Relaxed structures from a DFT study of the aqueous equilibrium [Sn(OH)2(H2O)4]²⁺ ⇌ [Sn(OH)3(H2O)3]⁺ + H⁺

They can include metastable forms and fragments. Learned potentials proposed many of the starting structures.

A dissolved species (12 H, 7 O and 1 Sn atoms, charge +2, singlet), relaxed in B3LYP-D4 in a continuum of water:
20
pbc="F F F"
Sn -0.035 0.031 0.039
O 0.391 -1.431 1.287
O 1.227 -0.908 -1.632
O -0.449 1.434 -1.279
O -2.056 0.099 1.024
O 2.082 0.838 0.124
O -0.014 1.594 1.702
O -1.459 -1.425 -1.018
H 1.354 -1.542 1.365
H 0.939 -0.659 -2.529
H 1.245 -1.882 -1.62
H -1.36 1.755 -1.164
H -2.305 0.951 1.424
H -2.798 -0.189 0.464
H 2.719 0.307 -0.386
H 2.472 0.977 1.005
H 0.378 1.305 2.546
H 0.413 2.44 1.479
H -1.265 -2.364 -0.845
H -1.478 -1.331 -1.987

A dissolved species (12 H, 7 O and 1 Sn atoms, charge +2, singlet), relaxed in B3LYP-D4 in a continuum of water:
20
pbc="F F F"
Sn 0.04 0.04 0.043
O 0.403 -1.468 1.256
O 1.209 -0.98 -1.653
O -0.35 1.501 -1.218
O -1.966 0.231 1.072
O 2.164 0.773 0.033
O 0.345 1.501 1.772
O -1.492 -1.342 -0.975
H 1.359 -1.634 1.32
H 0.945 -0.685 -2.543
H 1.138 -1.951 -1.663
H -1.306 1.672 -1.261
H -2.247 1.127 1.33
H -2.694 -0.155 0.554
H 2.803 0.174 -0.393
H 2.529 1.026 0.899
H -0.046 1.24 2.624
H 0.052 2.414 1.605
H -1.293 -2.289 -0.869
H -1.594 -1.196 -1.932

A dissolved species (12 H, 7 O and 1 Sn atoms, charge +2, singlet), relaxed in B3LYP-D4 in a continuum of water:
20
pbc="F F F"
Sn -0.122 0.068 0.031
O 0.243 -1.409 1.282
O 1.152 -0.919 -1.627
O -0.646 1.486 -1.229
O -2.174 0.255 0.899
O 2.015 0.837 0.123
O -0.069 1.598 1.721
O -1.554 -1.357 -1.045
H 1.199 -1.571 1.357
H 0.802 -0.773 -2.525
H 1.241 -1.885 -1.534
H 0.137 1.887 -1.643
H -2.729 -0.542 0.846
H -2.223 0.588 1.812
H 2.643 0.296 -0.386
H 2.407 0.974 1.004
H 0.428 1.332 2.515
H 0.262 2.48 1.475
H -1.217 -2.267 -1.13
H -1.794 -1.078 -1.947

A dissolved species (10 H, 6 O and 1 Sn atoms, charge +2, singlet), relaxed in B3LYP-D4 in a continuum of water:
17
pbc="F F F"
Sn -0.097 0.125 0
O 1.051 1.006 1.334
O 1.499 0.177 -1.494
O -1.323 -0.577 -1.372
O -0.765 2.094 -0.606
O -1.687 0.157 1.491
O 0.462 -1.889 0.661
H 1.898 0.539 1.439
H 1.473 -0.505 -2.19
H 2.417 0.22 -1.165
H -1.562 -1.504 -1.203
H -0.134 2.833 -0.524
H -1.196 2.173 -1.477
H -2.46 -0.419 1.339
H -1.428 0.052 2.425
H 1.133 -1.946 1.367
H 0.717 -2.535 -0.025

A dissolved species with 12 outer waters (34 H, 18 O and 1 Sn atoms, charge +2, singlet), relaxed in B3LYP-D4 in a continuum of water:
53
pbc="F F F"
Sn -0.549 0.673 -0.048
O 0.768 1.546 1.173
O 0.701 0.984 -1.785
O -1.899 -0.071 -1.347
O -1.43 2.619 -0.357
O -1.86 0.232 1.576
O 0.46 -1.184 0.272
H 0.811 2.514 1.029
H 0.504 0.329 -2.507
H 1.691 0.945 -1.586
H -2.578 -0.617 -0.891
H -0.749 3.351 -0.297
H -1.946 2.682 -1.216
H -2.536 -0.459 1.314
H -1.396 -0.097 2.432
H 1.443 -1.095 0.48
H 0.353 -1.892 -0.471
O -0.413 -3.07 2.215
H 0.305 -3.667 2.475
H -0.005 -2.43 1.592
O -3.463 -1.551 0.423
H -4.418 -1.655 0.543
H -3.077 -2.459 0.333
O 2.973 3.758 -1.109
H 2.993 3.989 -2.05
H 3.113 2.785 -1.084
O -2.03 -3.835 0.115
H -1.485 -3.757 0.934
H -2.425 -4.72 0.137
O 3.227 0.957 -1.107
H 3.86 0.615 -1.757
H 3.264 0.339 -0.336
O -0.681 -0.687 3.682
H 0.247 -0.353 3.641
H -0.611 -1.624 3.396
O 0.105 -2.995 -1.49
H -0.728 -3.381 -1.137
H -0.131 -2.49 -2.299
O -0.372 -0.964 -3.349
H -1.147 -0.709 -2.787
H -0.656 -0.881 -4.272
O -2.871 2.221 -2.525
H -2.646 1.283 -2.314
H -2.448 2.401 -3.379
O 1.882 0.28 3.193
H 1.482 0.882 2.504
H 2.338 0.855 3.826
O 2.979 -0.835 0.964
H 2.807 -0.5 1.879
H 3.546 -1.617 1.053
O 0.621 4.182 0.138
H 0.606 5.057 0.553
H 1.473 4.113 -0.371

A dissolved species with 12 outer waters (34 H, 18 O and 1 Sn atoms, charge +2, singlet), relaxed in B3LYP-D4 in a continuum of water:
53
pbc="F F F"
Sn -0.316 0.143 0.27
O 0.834 1.08 1.642
O 1.172 0.457 -1.241
O -1.519 -0.822 -1.043
O -1.337 1.889 -0.293
O -1.747 -0.057 1.825
O 0.585 -1.748 0.782
H 1.704 1.336 1.284
H 1.254 -0.265 -1.946
H 2.087 0.578 -0.838
H -1.186 -1.718 -1.247
H -1.456 2.658 0.365
H -1.175 2.259 -1.225
H -2.613 -0.435 1.485
H -1.46 -0.582 2.652
H 1.542 -1.708 1.087
H 0.522 -2.411 0.029
O -0.965 -1.305 3.953
H -0.005 -1.07 4.003
H -0.99 -2.268 3.844
O 0.149 -3.148 -1.389
H 0.245 -4.102 -1.523
H 0.693 -2.697 -2.081
O 1.431 -1.431 -3.043
H 2.347 -1.546 -3.34
H 0.89 -1.238 -3.862
O -0.16 -0.828 -5.101
H -0.518 -1.61 -5.549
H -0.915 -0.457 -4.578
O 1.617 -0.41 3.764
H 1.953 0.146 4.482
H 1.326 0.213 3.047
O 3.359 0.763 0.171
H 3.458 -0.069 0.69
H 4.237 0.988 -0.172
O 3.044 -1.494 1.718
H 2.756 -1.197 2.615
H 3.599 -2.279 1.846
O -1.742 3.82 1.378
H -1.192 3.59 2.174
H -1.391 4.663 1.052
O -3.826 -0.986 0.481
H -3.168 -1.076 -0.248
H -4.112 -1.891 0.684
O -1.065 2.719 -2.731
H -0.138 2.787 -3.009
H -1.403 1.881 -3.138
O -2.014 0.279 -3.445
H -1.882 -0.139 -2.549
H -2.963 0.22 -3.634
O -0.233 2.861 3.396
H 0.472 3.442 3.72
H 0.215 2.219 2.79

A dissolved species with 12 outer waters (36 H, 19 O and 1 Sn atoms, charge +2, singlet), relaxed in B3LYP-D4 in a continuum of water:
56
pbc="F F F"
Sn -0.499 -0.149 0.192
O -0.01 -1.713 1.348
O 0.653 -1.032 -1.471
O -1.089 1.36 -0.982
O -2.48 -0.257 1.262
O 1.555 0.733 0.29
O -0.504 1.274 1.885
O -2.031 -1.489 -0.954
H 0.952 -1.92 1.257
H 0.658 -0.563 -2.35
H 0.612 -2.018 -1.647
H -1.548 1.019 -1.781
H -2.904 0.63 1.486
H -3.104 -0.731 0.686
H 2.233 0.282 -0.282
H 1.949 0.705 1.202
H -0.231 0.851 2.735
H -0.038 2.156 1.776
H -1.843 -2.449 -0.842
H -2.052 -1.252 -1.913
O 0.283 -0.456 3.804
H 0.082 -1.132 3.115
H -0.139 -0.747 4.626
O 2.679 0.25 2.704
H 1.941 0.076 3.331
H 3.332 0.785 3.179
O 0.375 3.722 1.472
H -0.438 3.9 0.942
H 1.109 3.779 0.841
O -3.573 2.078 1.839
H -4.512 2.123 1.603
H -3.121 2.725 1.243
O -2 -0.081 -3.25
H -1.127 0.027 -3.691
H -2.677 0.067 -3.927
O 2.757 -2.105 1.262
H 3.146 -2.891 1.673
H 2.912 -1.364 1.892
O 3.637 -0.575 -0.869
H 3.425 -0.959 -1.733
H 3.462 -1.295 -0.222
O 0.653 0.334 -3.781
H 0.875 1.229 -3.417
H 1.301 0.14 -4.475
O 0.928 2.634 -2.354
H 1.747 2.609 -1.835
H 0.244 2.242 -1.758
O -2.026 3.605 0.151
H -1.733 2.806 -0.364
H -2.399 4.223 -0.495
O 0.605 -3.634 -1.936
H 0.023 -3.934 -1.198
H 1.473 -4.027 -1.757
O -1.15 -3.856 0.111
H -1.619 -4.527 0.628
H -0.759 -3.209 0.75

A dissolved species with 12 outer waters (36 H, 19 O and 1 Sn atoms, charge +2, singlet), relaxed in B3LYP-D4 in a continuum of water:
56
pbc="F F F"
Sn -0.166 0.344 0.59
O 0.408 -1.225 1.669
O 0.715 -0.654 -1.25
O -0.747 1.915 -0.5
O -1.905 0.473 2.02
O 1.926 1.118 0.224
O 0.323 1.755 2.335
O -1.89 -0.814 -0.224
H 1.39 -1.309 1.725
H 0.559 -0.091 -2.048
H 0.364 -1.556 -1.483
H -1.739 1.975 -0.581
H -1.791 1.182 2.673
H -2.844 0.51 1.676
H 2.531 0.466 -0.227
H 2.404 1.355 1.053
H 1.23 1.615 2.702
H 0.283 2.698 2.01
H -1.836 -1.759 0.062
H -1.971 -0.831 -1.224
O -4.393 0.549 1.093
H -5.105 0.81 1.696
H -4.664 -0.319 0.693
O 2.918 1.168 2.789
H 3.155 0.219 2.66
H 3.677 1.604 3.203
O 3.785 -0.62 -0.644
H 3.613 -1.176 -1.419
H 4.671 -0.2 -0.789
O -0.223 1.133 -3.065
H 0.227 1.737 -3.675
H -0.41 1.642 -2.238
O -2.06 -0.995 -2.874
H -1.484 -1.785 -2.874
H -1.475 -0.26 -3.152
O -0.296 -3.057 -1.937
H 0.332 -3.718 -2.265
H -0.585 -3.368 -1.049
O -3.41 2.231 -0.841
H -3.662 1.879 -1.708
H -3.859 1.646 -0.186
O -0.054 4.069 1.033
H -0.311 3.44 0.315
H 0.749 4.509 0.714
O 6.19 0.62 -0.879
H 6.211 1.298 -1.573
H 6.935 0.034 -1.09
O 3.166 -1.393 1.902
H 3.499 -1.256 0.982
H 3.607 -2.186 2.241
O -1.094 -3.251 0.678
H -1.521 -3.847 1.31
H -0.456 -2.689 1.188
O -4.942 -1.836 -0.089
H -5.752 -1.864 -0.621
H -4.221 -1.936 -0.732
